Relaxed point defects in HgZnSeS (R3m)

Each is one defect in a periodic cell, named by the atoms that it adds and removes. Nearby atoms may have rearranged, and its site needn't be the most stable one. Unless it was free, the lattice is the bulk crystal's, which may come from another functional.

Zn in place of one S atom (Hg12S11Se12Zn13, charge -4), loosely relaxed in r2SCAN:
48
Lattice="-8.1019 2.3388 -6.812 -2.0255 -8.1859 -6.812 -10.1274 1.1694 6.812" pbc="T T T"
Hg -10.176 -5.85 -12.293
Zn -10.047 -3.589 -10.71
Zn -10.112 -5.847 -9.703
Se -14.216 -3.504 -7.98
Se -6.128 -3.543 -8.024
Se -10.121 -3.254 -7.988
Hg -8.283 -4.797 -6.956
Hg -4.138 -4.855 -6.91
Hg -16.37 -4.693 -6.946
Hg -12.076 -4.626 -6.867
Hg -6.267 -1.163 -6.911
Hg -9.91 -0.983 -6.689
S -16.073 -4.652 -4.354
S -12.153 -4.718 -4.307
S -8.099 -4.677 -4.336
S -4.106 -4.687 -4.326
S -14.175 -1.179 -4.258
S -6.107 -1.22 -4.325
S -18.135 -1.055 -4.336
S -10.198 -1.285 -4.153
S -12.276 2.329 -4.143
Zn -10.068 1.181 -3.869
Zn -6.111 1.268 -3.888
Zn -16.212 -2.347 -3.667
Zn -10.076 -5.816 -3.587
Zn -6.083 -5.84 -3.625
Zn -12.178 -2.429 -3.565
Zn -4.194 -2.431 -3.623
Zn -8.099 -2.348 -3.628
Zn -14.259 1.179 -3.57
Zn -14.203 -5.848 -3.545
Se -13.841 -6.003 -1.165
Se -10.371 -5.996 -1.198
Se -8.132 -2.377 -1.17
Se -4.027 -2.333 -1.171
Se -5.827 1.024 -1.158
Se -12.229 -2.263 -1.123
Se -14.142 1.052 -1.127
Se -10.155 1.156 -1.144
Se -18.189 1.551 -1.138
Hg -10.225 -3.668 -0.109
Hg -8.017 0.042 -0.067
Hg -6.029 -3.466 0.008
Hg -3.754 0.069 0.143
Hg -12.016 0.068 0.256
S -8.122 0.024 2.506
S -12.246 -0.064 2.719
Zn -10.119 -1.172 3.294

Zn in place of one S atom (Hg12S11Se12Zn13, charge -1, atomic moments summing to 0.5 μB), loosely relaxed in r2SCAN:
48
Lattice="-8.1019 2.3388 -6.812 -2.0255 -8.1859 -6.812 -10.1274 1.1694 6.812" pbc="T T T"
Hg -9.376 -5.331 -12.114
Zn -10.056 -3.172 -10.665
Zn -10.292 -6.038 -9.724
Se -10.152 -3.666 -8.204
Se -14.184 -3.518 -8.024
Se -6.096 -3.52 -7.987
Se -3.691 -7.274 -7.825
Se -8.165 0.439 -7.811
Hg -10.048 -1.17 -7.054
Hg -4.115 -4.902 -6.99
Hg -6.315 -1.112 -6.995
Hg -16.28 -4.681 -6.902
Hg -12.233 -4.77 -6.794
Hg -8.114 -4.695 -6.784
Hg -14.295 -1.222 -6.744
S -4.089 -4.627 -4.37
S -10.172 -1.24 -4.386
S -6.069 -1.218 -4.374
S -15.985 -4.663 -4.286
S -12.09 -4.692 -4.269
S -8.064 -4.668 -4.277
S -18.085 -0.951 -4.289
S -12.2 2.313 -4.348
S -14.159 -1.168 -4.249
Zn -5.796 1.07 -3.827
Zn -6.021 -5.899 -3.66
Zn -8.123 -2.283 -3.671
Zn -10.061 -5.819 -3.582
Zn -12.122 -2.365 -3.629
Zn -4.153 -2.384 -3.595
Zn -16.185 -2.325 -3.621
Zn -10.281 1.036 -3.561
Zn -14.176 1.194 -3.629
Zn -14.077 -5.841 -3.432
Se -6.153 1.178 -1.339
Se -10.305 -5.967 -1.151
Se -4.162 -2.405 -1.159
Se -12.2 -2.322 -1.178
Se -8.125 -2.337 -1.223
Se -14.195 1.111 -1.179
Se -10.419 1.005 -0.996
Hg -3.947 0.038 -0.168
Hg -10.167 -3.591 -0.096
Hg -8.223 -0.012 0
Hg -12.406 -0.143 0.311
S -8.067 0.058 2.539
S -12.193 -0.022 2.752
Zn -10.059 -1.064 3.393

Zn in place of one Se atom (Hg12S12Se11Zn13, charge -2), loosely relaxed in r2SCAN:
48
Lattice="-8.1019 2.3388 -6.812 -2.0255 -8.1859 -6.812 -10.1274 1.1694 6.812" pbc="T T T"
S -10.101 -5.865 -10.65
Zn -10.139 -3.464 -10.234
Se -14.59 -3.47 -8.022
Se -6.059 -3.46 -7.865
Se -10.348 -3.381 -7.812
Se -8.001 0.389 -7.837
Hg -12.576 -4.767 -7.069
Hg -8.283 -4.732 -7.07
Hg -4.076 -4.818 -6.912
Hg -9.877 -1.002 -6.786
Hg -19.138 -4.451 -6.166
S -12.225 -4.665 -4.469
S -8.079 -4.652 -4.463
S -4.026 -4.685 -4.275
S -14.186 -1.169 -4.259
S -16.183 -4.688 -4.224
S -10.107 -1.16 -4.246
S -6.083 -1.179 -4.235
S -12.103 2.344 -4.211
Zn -10.111 -5.828 -3.855
S -18.2 -1.113 -3.942
Zn -12.179 -2.349 -3.676
Zn -14.251 -5.831 -3.587
Zn -6.074 -5.777 -3.609
Zn -8.101 -2.401 -3.612
Zn -4.065 -2.348 -3.591
Zn -16.153 -2.45 -3.496
Zn -14.209 1.134 -3.531
Zn -10.14 1.138 -3.462
Zn -5.919 1.144 -3.443
Zn -11.316 -4.949 -1.785
Hg -9.249 -6.601 -1.511
Se -13.66 -5.989 -1.163
Se -12.009 -2.514 -1.218
Se -8.311 -2.542 -1.144
Se -4.02 -2.353 -1.126
Se -14.144 1.511 -1.124
Se -10.253 0.987 -1.048
Se -5.864 1.002 -1.004
Hg -8.099 -0.138 -0.147
Hg -16.13 0.132 -0.057
Hg -6.102 -3.477 -0.036
Hg -12.548 -0.232 0.047
Hg -3.66 -0.012 0.1
Hg -10.073 -4.095 0.383
S -8.102 -0.048 2.417
S -12.164 -0.021 2.636
Zn -10.11 -1.086 3.314

Zn in place of one Se atom (Hg12S12Se11Zn13, charge -4), loosely relaxed in r2SCAN:
48
Lattice="-8.1019 2.3388 -6.812 -2.0255 -8.1859 -6.812 -10.1274 1.1694 6.812" pbc="T T T"
S -10.199 -5.889 -10.603
Zn -10.163 -3.484 -10.269
Se -14.269 -3.52 -8.222
Se -8.205 0.323 -7.982
Se -3.753 -7.278 -7.948
Se -10.213 -3.476 -7.842
Se -5.858 -3.376 -7.845
Hg -8.012 -4.622 -7.05
Hg -12.399 -4.726 -6.932
Hg -10.103 -1.038 -6.898
Hg -16.496 -4.144 -6.416
Hg -19.577 -4.371 -6.267
S -8.034 -4.639 -4.489
S -12.229 -4.686 -4.407
S -3.965 -4.669 -4.386
S -6.034 -1.107 -4.383
S -10.137 -1.167 -4.331
S -12.153 2.331 -4.327
S -14.163 -1.161 -4.249
S -16.171 -4.717 -3.853
S -18.244 -1.146 -3.915
Zn -6.012 -5.772 -3.796
Zn -8.02 -2.327 -3.791
Zn -10.12 -5.851 -3.727
Zn -4.035 -2.333 -3.672
Zn -14.15 -5.92 -3.555
Zn -12.145 -2.401 -3.579
Zn -14.236 1.211 -3.585
Zn -16.177 -2.322 -3.464
Zn -10.214 1.115 -3.533
Zn -6.076 1.113 -3.447
Zn -10.144 -5.954 -1.446
Se -8.155 -2.394 -1.4
Se -11.817 -2.56 -1.156
Se -4.178 -2.398 -1.228
Se -14.22 1.618 -1.162
Se -10.352 1.046 -1.111
Se -6.066 1.077 -1.019
Hg -13.99 -3.708 -0.212
Hg -12.645 -0.256 -0.238
Hg -16.271 0.275 -0.207
Hg -8.259 -0.154 -0.134
Hg -3.878 -0.03 -0.075
Hg -6.273 -3.618 -0.02
Hg -9.875 -4.043 0.3
S -8.153 -0.083 2.39
S -12.184 -0.017 2.454
Zn -10.181 -1.14 3.221

Zn in place of one Se atom (Hg12S12Se11Zn13, charge -1, atomic moments summing to 0.6 μB), loosely relaxed in r2SCAN:
48
Lattice="-8.1019 2.3388 -6.812 -2.0255 -8.1859 -6.812 -10.1274 1.1694 6.812" pbc="T T T"
S -10.1 -5.867 -10.66
Zn -10.136 -3.461 -10.221
Se -14.576 -3.49 -7.99
Se -6.094 -3.445 -7.879
Se -10.319 -3.337 -7.794
Hg -12.519 -4.723 -7.057
Hg -8.293 -4.746 -7.05
Hg -4.129 -4.79 -6.893
Hg -14.105 -1.184 -6.782
Hg -9.799 -0.942 -6.76
Hg -19.347 -4.212 -6.196
S -12.187 -4.694 -4.398
S -8.075 -4.672 -4.444
S -16.226 -4.681 -4.293
S -4.028 -4.695 -4.273
S -14.167 -1.195 -4.226
S -10.098 -1.171 -4.235
S -6.089 -1.19 -4.237
S -12.094 2.336 -4.197
S -18.207 -1.107 -3.96
Zn -10.09 -5.878 -3.901
Zn -12.15 -2.354 -3.656
Zn -14.313 -5.825 -3.621
Zn -6.061 -5.787 -3.585
Zn -8.097 -2.413 -3.622
Zn -4.082 -2.361 -3.619
Zn -16.176 -2.468 -3.509
Zn -14.184 1.112 -3.52
Zn -10.135 1.127 -3.488
Zn -5.932 1.143 -3.476
Zn -11.438 -5.05 -1.774
Hg -9.235 -6.585 -1.541
Se -13.779 -5.967 -1.192
Se -12.014 -2.538 -1.198
Se -8.244 -2.622 -1.13
Se -3.973 -2.391 -1.146
Se -10.19 1.025 -1.059
Se -14.124 1.492 -1.117
Se -5.906 1 -1.032
Se -18.081 1.653 -1.02
Hg -8.099 -0.222 -0.14
Hg -16.123 0.145 -0.062
Hg -12.388 -0.15 0.054
Hg -3.788 -0.089 0.118
Hg -10.062 -4.007 0.342
S -8.089 -0.082 2.418
S -12.173 -0.023 2.62
Zn -10.104 -1.09 3.325

Zn in place of one Se atom (Hg12S12Se11Zn13, charge -3, atomic moments summing to 0.7 μB), loosely relaxed in r2SCAN:
48
Lattice="-8.1019 2.3388 -6.812 -2.0255 -8.1859 -6.812 -10.1274 1.1694 6.812" pbc="T T T"
S -10.142 -5.862 -10.666
Zn -10.136 -3.455 -10.295
Se -14.443 -3.527 -8.126
Se -8.093 0.329 -7.971
Se -3.71 -7.183 -7.929
Se -10.248 -3.397 -7.871
Se -5.976 -3.437 -7.868
Hg -8.153 -4.702 -7.079
Hg -12.441 -4.643 -6.972
Hg -10.004 -0.989 -6.835
Hg -16.677 -4.418 -6.424
Hg -19.645 -4.389 -6.336
S -8.041 -4.639 -4.518
S -12.195 -4.656 -4.434
S -4.009 -4.666 -4.331
S -14.172 -1.169 -4.299
S -10.121 -1.142 -4.296
S -6.05 -1.139 -4.33
S -12.138 2.337 -4.296
S -18.214 -1.125 -3.986
S -16.132 -4.701 -3.886
Zn -10.109 -5.84 -3.803
Zn -6.072 -5.79 -3.726
Zn -8.057 -2.363 -3.727
Zn -14.089 -5.868 -3.557
Zn -12.168 -2.372 -3.62
Zn -4.044 -2.337 -3.638
Zn -14.234 1.171 -3.634
Zn -16.17 -2.307 -3.488
Zn -10.184 1.146 -3.521
Zn -6.038 1.115 -3.444
Zn -10.059 -5.974 -1.528
Se -8.252 -2.571 -1.319
Se -11.957 -2.412 -1.2
Se -4.095 -2.345 -1.19
Se -14.172 1.435 -1.214
Se -10.234 1.117 -1.103
Se -6.042 1.007 -1.026
Hg -8.237 -0.275 -0.189
Hg -14.056 -3.609 -0.149
Hg -6.15 -3.554 -0.061
Hg -12.446 -0.128 -0.073
Hg -16.212 0.178 -0.14
Hg -3.808 0.045 -0.013
Hg -10.209 -4.089 0.233
S -8.115 -0.069 2.343
S -12.154 -0.002 2.522
Zn -10.098 -1.122 3.208

One Zn vacancy (Hg23S23Se23Zn22, charge -2), relaxed in r2SCAN:
91
Lattice="0 2.3388 13.624 12.1529 -2.3388 6.812 10.1274 10.5247 0" pbc="T T T"
S 4.029 -0.014 2.53
S 6.066 3.511 2.547
S 8.094 7.011 2.543
S 10.127 10.501 2.534
Zn 4.065 2.306 3.204
Zn 8.093 2.361 3.205
Zn 6.073 5.839 3.203
Zn 10.114 5.827 3.202
Zn 12.144 9.338 3.233
Se 4.021 2.316 5.637
Se 8.128 2.333 5.646
Se 12.159 2.362 5.64
Se 6.109 5.864 5.649
Se 10.136 5.907 5.631
Se 14.188 5.874 5.648
Se 10.181 -1.178 5.654
Se 16.214 9.341 5.653
Se 8.157 9.381 5.666
Se 12.129 9.381 5.672
Hg 10.161 1.134 6.845
Hg 6.068 1.182 6.82
Hg 4.09 4.656 6.835
Hg 8.158 4.682 6.841
Hg 12.141 4.716 6.84
Hg 16.226 4.688 6.841
Hg 18.276 8.148 6.796
Hg 14.161 1.134 6.851
Hg 14.156 8.224 6.884
Hg 2.011 1.157 7.007
Hg 10.14 8.223 7.002
S 6.142 1.148 9.354
S 10.152 1.134 9.377
S 14.186 1.138 9.383
S 2.189 1.264 9.434
S 8.103 4.598 9.37
S 12.174 4.594 9.37
S 4.112 4.728 9.368
S 16.2 4.663 9.377
S 10.139 7.992 9.426
S 14.173 8.175 9.399
S 18.231 8.161 9.355
Zn 8.125 -0.029 10.019
Zn 12.164 -0.044 10.049
Zn 2.121 3.513 10.016
Zn 6.089 3.468 10.019
Zn 10.137 3.462 10.038
Zn 14.189 3.468 10.046
Zn 8.169 6.932 10.022
Zn 12.108 6.93 10.033
Zn 16.188 7.018 10.027
Zn 20.252 7.009 10.039
Zn 14.209 10.583 10.026
Se 10.129 10.515 12.138
Se 12.154 -0.063 12.486
Se 8.149 -0.033 12.451
Se 1.978 3.5 12.469
Se 6.072 3.505 12.462
Se 10.145 3.489 12.476
Se 14.18 3.501 12.49
Se 16.257 6.996 12.473
Se 8.098 7.061 12.469
Se 12.199 7.059 12.481
Se 14.175 10.459 12.476
Hg 4.015 2.296 13.592
Hg 8.097 2.304 13.642
Hg 6.106 5.867 13.633
Hg 10.145 5.873 13.596
Hg 8.323 9.471 13.649
Hg 11.961 9.482 13.626
Hg 10.135 12.619 13.625
Hg 12.162 2.272 13.689
Hg 14.195 5.872 13.666
Hg 18.31 5.865 13.711
Hg 16.233 9.359 13.662
Hg 20.272 9.332 13.821
S 12.151 2.326 16.206
S 8.046 2.388 16.173
S 10.124 5.839 16.155
S 14.181 5.842 16.195
S 18.262 5.862 16.22
S 12.13 9.348 16.159
S 16.139 9.368 16.187
S 20.096 9.449 16.244
Zn 6.045 1.184 16.837
Zn 10.041 1.164 16.827
Zn 12.143 4.648 16.817
Zn 16.253 4.713 16.832
Zn 14.147 8.182 16.823
Zn 18.196 8.267 16.842
Se 16.191 4.671 19.279
Se 18.27 8.126 19.289
